Relaxed structures: amorphous Si55Ca45 oxynitride with 55% N

A learned potential made each cell by melting and quenching, and DFT then relaxed it at 0 K.

A cell of the glass, with its volume free (Ca20N30O25Si25), relaxed in r2SCAN+rVV10:
100
Lattice="10.985 0 0 0 10.985 0 0 0 10.985" pbc="T T T"
Si 7.644 4.714 0.134
Ca 5.401 10.58 0.167
N 6.493 3.563 0.281
Si 0.632 7.074 0.265
Si 6.091 7.321 0.252
Ca 1.195 10.105 0.259
Si 2.913 2.343 0.425
Ca 0.129 4.06 0.517
N 7.686 6.496 0.498
Ca 8.797 8.967 0.555
N 3.786 3.825 0.916
N 2.119 7.254 1.015
N 8.837 4.471 1.428
O 10.493 6.506 1.429
O 3.146 9.655 1.387
N 5.115 7.898 1.464
N 2.257 1.241 1.595
O 9.163 1.842 1.621
N 7.532 10.698 1.598
O 10.26 10.374 1.7
Si 8.861 6.178 1.78
Si 3.462 8.03 1.825
Si 3.258 0.089 2.291
O 4.841 0.338 2.269
Si 8.964 0.257 2.25
Ca 6.222 2.061 2.307
Si 9.117 3.21 2.556
O 10.726 3.33 2.957
Ca 4.08 4.5 3.222
Ca 1.012 6.569 3.228
N 8.553 6.992 3.163
Ca 0.639 0.893 3.295
Ca 6.038 9.568 3.258
N 3.262 7.769 3.514
O 8.112 3.038 3.778
O 1.875 4.592 3.776
N 2.572 10.55 3.803
O 9.316 0.345 3.851
O 6.101 5.568 3.907
O 5.124 2.627 4.315
Si 7.305 6.608 4.256
Si 2.205 8.889 4.252
Ca 9.47 8.992 4.292
Si 0.616 3.787 4.37
N 0.643 8.419 4.445
N 6.743 8.085 4.939
O 10.522 4.916 4.976
N 5.192 10.799 5.023
N 0.787 2.352 5.212
Si 3.547 10.669 5.26
Si 5.07 1.456 5.507
Ca 6.66 3.939 5.519
Ca 9.351 1.806 5.645
Ca 4.636 7.379 5.688
N 8.063 6.115 5.828
O 2.965 9.164 5.817
N 3.329 1.163 6.079
Si 9.489 5.238 6.263
Si 7.65 7.809 6.381
Si 1.986 2.21 6.471
N 9.132 8.567 6.569
N 6.11 1.918 6.743
O 4.961 5.228 6.686
Ca 0.781 7.988 6.694
N 2.627 3.682 6.913
N 8.897 3.808 6.96
N 8.59 0.395 7.25
O 10.466 6.067 7.303
Si 9.41 9.943 7.53
Si 3.741 4.644 7.634
N 0.092 9.866 7.6
Si 7.09 1.013 7.785
N 6.75 7.897 7.835
N 1.27 1.526 7.895
O 2.892 5.934 8.215
Ca 0.95 4.625 8.283
Ca 3.971 0.877 8.442
Ca 6.325 5.662 8.392
Si 1.001 10.886 8.528
Si 8.804 3.439 8.597
N 6.291 10.802 8.794
O 7.646 2.274 8.854
Si 6.955 9.242 8.855
Ca 9.496 7.189 8.955
O 4.596 4.065 9.072
O 8.655 9.43 9.1
O 2.41 10.291 9.113
Si 0.572 2.047 9.446
N 10.196 3.096 9.461
O 8.222 4.811 9.505
N 0.07 0.488 9.887
O 0.636 5.863 10.174
O 5.358 6.362 10.203
Ca 8.877 0.973 10.26
N 1.694 2.926 10.356
O 6.631 8.708 10.425
Ca 3.22 5.715 10.456
N 4.357 1.694 10.583
Si 4.939 3.311 10.644
O 10.797 8.302 10.596

A cell of the glass, with its volume free (Ca21N30O24Si24), relaxed in r2SCAN+rVV10:
99
Lattice="10.9384 0 0 0 10.9384 0 0 0 10.9384" pbc="T T T"
N 7.584 6.441 0.255
Si 8.873 1.079 0.647
N 7.216 1.49 0.646
Ca 2.55 3.759 0.555
Ca 4.942 6.517 0.604
Ca 1.012 6.98 0.567
Si 9.151 6.815 0.786
N 2.077 9.958 0.926
Si 2.779 0.628 1.086
N 9.287 10.434 1.144
Si 5.613 1.718 1.264
N 10.187 5.544 1.29
Si 5.349 9.634 1.439
O 9.559 2.313 1.538
N 4.594 0.319 1.583
Ca 7.632 4.316 1.633
O 3.628 4.943 1.982
N 4.237 8.44 1.993
O 9.06 7.883 2.073
Si 2.659 8.964 2.245
O 0.898 3.754 2.29
N 6.813 9.463 2.345
Si 8.519 9.452 2.316
N 2.135 1.409 2.402
O 5.994 5.605 2.503
O 1.55 7.793 2.512
N 5.579 2.881 2.619
Ca 0.319 10.741 2.745
Si 10.712 4.903 2.826
Si 4.865 4.477 2.944
Si 9.35 2.372 3.227
Si 1.276 2.475 3.328
N 9.272 4.101 3.398
N 7.918 1.703 3.685
O 2.424 9.863 3.673
Ca 5.689 7.557 3.791
O 9.229 9.721 3.8
N 10.761 1.736 3.88
Ca 2.634 6.101 3.906
Ca 10.51 7.711 3.973
Ca 3.712 0.913 4.065
N 0.446 5.668 4.133
Si 6.517 2.511 4.174
Ca 7.121 10.68 4.421
N 4.392 4.646 4.553
O 2.112 2.81 4.665
O 3.705 7.918 4.819
N 7.037 4.073 4.886
Si 8.647 4.705 4.885
O 8.827 6.32 5.15
Si 2.715 9.118 5.214
N 5.657 1.539 5.267
Si 5.684 4.959 5.604
O 6.055 6.519 5.707
N 1.201 8.528 5.798
Ca 0.044 2.302 6.12
N 3.343 10.395 6.136
O 9.447 4.027 6.178
Ca 3.573 3.041 6.323
O 7.285 9.489 6.28
Ca 10.869 5.819 6.351
Ca 9.433 9.945 6.551
Ca 7.617 7.349 6.836
Ca 7.496 2.942 7.013
Ca 5.671 0.032 7.125
N 5.47 4.2 7.098
O 9.321 1.191 7.231
O 1.835 1.632 7.158
Si 2.607 0.257 7.441
Si 1.016 8.557 7.47
N 10.368 7.941 7.682
O 3.164 5.545 7.874
O 1.392 10.101 8.133
Si 4.621 4.791 8.404
N 3.903 0.559 8.547
O 2.052 7.778 8.587
Si 8.68 0.814 8.715
N 7.064 1.379 8.703
O 8.518 6.17 8.693
O 8.819 10.108 8.804
O 3.687 3.409 8.89
N 0.394 5.633 8.934
Si 2.052 6.118 8.935
Si 10.07 6.887 9
N 5.616 5.738 9.403
Si 3.83 1.896 9.622
Si 7.268 5.497 9.787
Ca 3.464 9.511 9.803
N 7.701 3.852 10.035
N 9.593 1.376 10.053
Si 6.815 2.356 10.074
Ca 10.833 10.2 10.147
Ca 10.079 3.67 10.353
O 2.688 5.974 10.438
Ca 7.708 8.98 10.385
N 9.969 7.728 10.485
N 2.546 1.586 10.666
N 5.151 2.395 10.658
O 5.524 9.256 10.761

A cell of the glass, with its volume free (Ca20N30O25Si25), relaxed in r2SCAN+rVV10:
100
Lattice="10.8753 0 0 0 10.8753 0 0 0 10.8753" pbc="T T T"
Si 0.441 10.311 0.147
Ca 8.975 8.585 0.235
O 10.529 2.785 0.295
N 7.733 6.795 0.3
N 5.285 8.106 0.266
O 10.217 6.017 0.386
O 9.81 10.648 0.637
Ca 8.541 1.786 0.72
Si 5.628 9.707 0.763
Si 6.358 4.42 0.957
N 8.062 4.179 1.083
N 5.525 2.845 1.198
N 1.787 7.145 1.208
O 3.079 4.206 1.423
Ca 3.93 6.164 1.458
N 1.504 10.03 1.498
O 4.163 9.936 1.611
N 7.042 9.627 1.679
N 2.941 1.695 1.762
Si 2.94 0.082 2.135
Si 3.969 3.011 2.11
Ca 10.23 4.431 2.133
Si 1.148 8.338 2.217
O 10.37 8.366 2.259
O 5.957 5.13 2.427
Ca 7.061 7.246 2.475
O 8.305 0.941 2.836
Ca 10.163 10.594 2.948
Si 7.276 10.508 3.112
Ca 6.787 2.507 3.459
O 5.915 0.345 3.603
N 4.377 3.372 3.728
O 8.412 6.075 3.727
O 10.538 2.978 3.846
N 1.751 8.238 3.772
Ca 4.361 8.694 3.817
N 2.963 10.841 3.808
Si 5.172 4.913 3.964
O 0.334 5.519 3.983
N 4.389 6.394 3.998
Ca 1.867 2.183 4.107
N 8.141 9.519 4.261
Ca 10.04 7.506 4.39
Si 1.937 9.724 4.538
Si 10.71 4.232 4.931
Ca 2.337 6.058 4.992
N 0.417 10.59 5.03
N 6.539 4.545 5.125
Si 8.031 5.575 5.251
Ca 4.848 0.602 5.529
O 5.696 9.035 5.498
Si 7.32 8.825 5.614
O 7.035 1.833 5.733
O 1.223 3.83 5.738
N 9.391 4.732 5.88
Ca 9.021 0.415 5.959
N 7.827 7.153 6.06
N 2.619 9.48 6.095
Si 6.307 3.199 6.255
Si 1.24 10.384 6.507
O 4.74 2.989 6.577
N 7.853 9.486 7.116
O 1.763 0.962 7.27
Ca 2.612 3.126 7.417
O 2.863 5.388 7.431
Ca 4.532 8.809 7.501
O 0.98 7.292 7.645
O 7 3.636 7.673
O 5.188 0.164 7.792
Si 7.891 7.806 7.762
N 0.384 9.933 7.895
Ca 10.408 5.164 7.962
Ca 5.227 5.215 8.271
Si 2.252 6.52 8.388
Si 10.834 8.396 8.491
Ca 7.265 0.216 8.635
N 6.466 7.32 8.614
N 9.365 7.65 8.589
Si 1.591 0.082 8.705
N 9.129 1.897 8.798
O 0.779 3.217 8.829
Si 8.029 3.232 8.903
O 3.457 7.394 8.912
Si 4.332 0.486 9.152
N 3.04 10.308 9.167
N 8.707 4.674 9.334
N 4.097 2.155 9.537
Si 10.61 2.232 9.601
O 1.373 5.933 9.682
O 6.909 2.405 9.899
N 0.777 0.79 9.983
N 0.446 8.582 10.2
Si 6.271 6.953 10.305
N 5.56 0.199 10.486
Si 5.433 2.006 10.586
N 5.574 5.335 10.589
Ca 3.075 8.689 10.7
Ca 2.116 2.909 10.8
Si 8.623 5.398 10.828
Si 0.69 6.884 10.864

A cell of the glass, with its volume free (Ca21N32O25Si26), relaxed in r2SCAN+rVV10:
104
Lattice="11.0591 0 0 0 11.0591 0 0 0 11.0591" pbc="T T T"
Si 5.649 10.858 0.003
N 8.201 2.478 0.13
N 0.906 5.552 0.135
O 1.341 10.979 0.061
Si 10.383 6.06 0.292
Si 2.467 6.242 0.327
N 6.587 9.485 0.515
Ca 8.655 0.11 0.568
Si 2.714 10.595 0.923
N 6.121 1.087 1.178
O 9.758 9.332 1.252
O 1.89 2.889 1.395
O 5.643 4.687 1.533
N 2.164 9.074 1.481
Ca 7.95 4.354 1.666
Ca 4.385 2.61 1.811
N 10.061 6.66 1.92
N 2.846 6.486 2.004
O 4.84 8.163 2.176
Si 6.293 9.073 2.19
N 2.834 0.561 2.344
Si 9.182 8.224 2.285
Si 3.069 8.123 2.496
Si 1.79 1.862 2.647
Ca 1.207 4.743 2.617
O 0.165 1.336 2.731
N 7.547 8.031 2.733
Si 6.717 0.859 2.828
N 8.466 0.871 2.917
Ca 0.644 10.1 2.871
Ca 4.848 5.969 3.087
N 9.703 3.559 3.253
N 6.145 10.371 3.283
Si 9.761 1.87 3.382
Si 10.437 6.815 3.674
N 5.906 1.974 3.831
N 10.051 8.479 3.822
N 2.295 2.946 3.856
N 2.906 8.631 4.102
O 7.305 4.395 4.235
O 9.128 6.01 4.266
Ca 4.059 0.002 4.477
Si 9 4.388 4.522
N 0.695 6.257 4.484
Ca 8.183 10.058 4.53
Si 6.212 3.256 4.818
N 4.815 4.206 4.924
O 10.003 1.503 5.01
Ca 7.349 7.019 5.024
O 0.93 10.708 5.099
Si 3.226 3.373 5.156
N 4.925 7.018 5.624
Si 3.537 8.159 5.555
Ca 0.444 8.639 5.768
Si 10.999 0.602 5.884
N 2.767 4.928 5.89
Si 1.46 5.972 5.917
N 9.226 4.208 6.149
O 6.961 8.953 6.075
Si 4.441 5.405 6.157
N 3.499 2.086 6.251
O 2.288 7.395 6.45
O 6.753 3.032 6.451
N 4.197 9.394 6.548
Si 5.605 8.469 6.835
O 9.887 10.771 6.751
O 0.729 1.54 6.986
Si 7.94 4.011 7.185
O 0.557 5.725 7.269
Si 2.342 1.976 7.433
O 9.707 8.28 7.365
Ca 10.876 3.535 7.551
O 7.417 5.602 7.552
N 4.835 5.158 7.775
Ca 9.649 6.296 8.144
Si 10.139 9.668 8.084
Ca 8.026 0.802 8.2
O 2.034 3.397 8.195
Ca 4.977 2.648 8.264
O 0.723 9.649 8.278
N 5.903 7.842 8.377
Ca 2.655 5.742 8.542
Si 6.042 6.121 8.543
O 2.693 0.953 8.618
N 8.524 3.268 8.553
Ca 3.092 9.846 8.674
Ca 0.449 0.704 9.4
N 9.358 10.35 9.387
N 6.372 0.684 9.719
O 10.717 2.776 9.845
Ca 7.903 8.433 9.963
Si 9.184 3.303 10.122
N 6.248 5.941 10.214
O 2.545 7.499 10.213
O 9.901 7.2 10.26
N 5.38 3.15 10.462
Ca 1.814 3.449 10.457
N 3.554 5.113 10.728
Si 6.59 2.042 10.82
Ca 4.785 7.927 10.809
Ca 0.546 8.787 10.796
Si 5.219 4.771 10.942
O 9.37 4.797 10.909
N 4.036 10.401 10.909

A cell of the glass, with its volume free (Ca20N30O25Si25), relaxed in r2SCAN+rVV10:
100
Lattice="10.8691 0 0 0 10.8691 0 0 0 10.8691" pbc="T T T"
Si 4.852 0.963 0.118
O 2.373 9.447 0.071
O 8.284 2.866 0.491
O 8.645 6.405 0.682
Ca 10.043 1.517 0.812
O 3.651 7.222 0.793
Ca 5.994 6.96 0.915
O 0.279 3.83 0.98
N 3.4 4.348 0.983
N 6.271 4.247 1.389
Ca 0.735 8.442 1.359
Si 3.141 5.924 1.63
N 5.403 0.809 1.708
Ca 8.139 9.676 1.784
O 1.524 6.067 1.888
O 10.455 10.421 2.004
Si 4.719 4.219 2.09
Ca 3.814 9.534 2.077
Ca 2.291 2.239 2.165
Si 0.499 4.784 2.353
O 5.924 8.797 2.449
Ca 7.586 2.292 2.565
Ca 8.027 5.459 2.669
O 10.155 5.686 2.908
N 4.349 5.768 2.896
Si 4.775 1.295 3.182
O 2.06 8.708 3.173
N 4.34 3.034 3.314
O 8.012 7.714 3.394
N 1.096 3.725 3.532
N 8.614 0.392 3.629
N 3.328 0.516 3.568
Si 10.263 10.733 3.627
O 9.296 3.122 3.864
Si 6.648 8.514 3.877
N 0.574 1.074 4.22
N 6.127 1.614 4.262
Si 10.829 2.773 4.427
N 6.307 4.687 4.431
Si 5.027 5.93 4.489
N 10.578 9.297 4.515
Ca 9.857 7.081 4.646
Si 1.334 8.816 4.598
Si 5.49 3.205 4.689
O 5.754 7.39 4.682
Si 7.327 0.504 4.803
Si 2.266 0.592 4.896
N 6.805 9.76 5.018
Ca 2.607 3.881 5.232
O 1.294 7.278 5.274
N 3.822 5.993 5.738
N 2.173 9.867 5.709
Ca 8.272 3.728 5.827
N 0.011 3.058 6.118
O 7.906 1.272 6.196
N 2.629 1.612 6.176
N 4.901 3.198 6.232
Si 2.389 6.633 6.362
Ca 8.922 10.004 6.388
O 8.742 7.857 6.591
N 9.805 5.5 6.66
Ca 6.271 8.134 6.745
O 1.603 5.255 6.902
Si 3.917 2.148 7.1
Si 0.142 4.411 7.115
N 6.966 5.808 7.182
Si 8.552 6.396 7.272
Si 2.731 9.401 7.253
O 4.409 9.355 7.517
Ca 0.741 1.319 7.604
O 4.996 1.057 7.739
Ca 4.702 4.889 7.709
N 2.353 7.779 7.656
Ca 10.83 7.867 8.091
N 6.971 9.996 8.097
O 10.326 10.124 8.053
O 3.321 3.1 8.287
Si 5.363 10.463 8.295
Ca 7.275 1.714 8.399
O 2.382 10.454 8.493
O 0.193 3.907 8.687
Si 6.997 5.745 8.905
N 8.603 6.565 9.016
N 7.168 4.145 9.383
O 5.617 6.485 9.433
Ca 3.795 8.111 9.681
Si 10.068 10.255 9.702
Si 7.194 9.938 9.818
N 5.396 10.438 10.034
N 0.479 0.517 10.12
Ca 2.141 3.397 10.099
N 8.547 0.114 10.177
Si 2.1 10.867 10.175
O 5.811 2.184 10.335
Ca 9.518 4.584 10.296
N 10.16 8.576 10.27
Si 8.741 7.595 10.418
N 7.355 8.526 10.699
N 3.144 1.204 10.792
Si 6.787 3.428 10.864
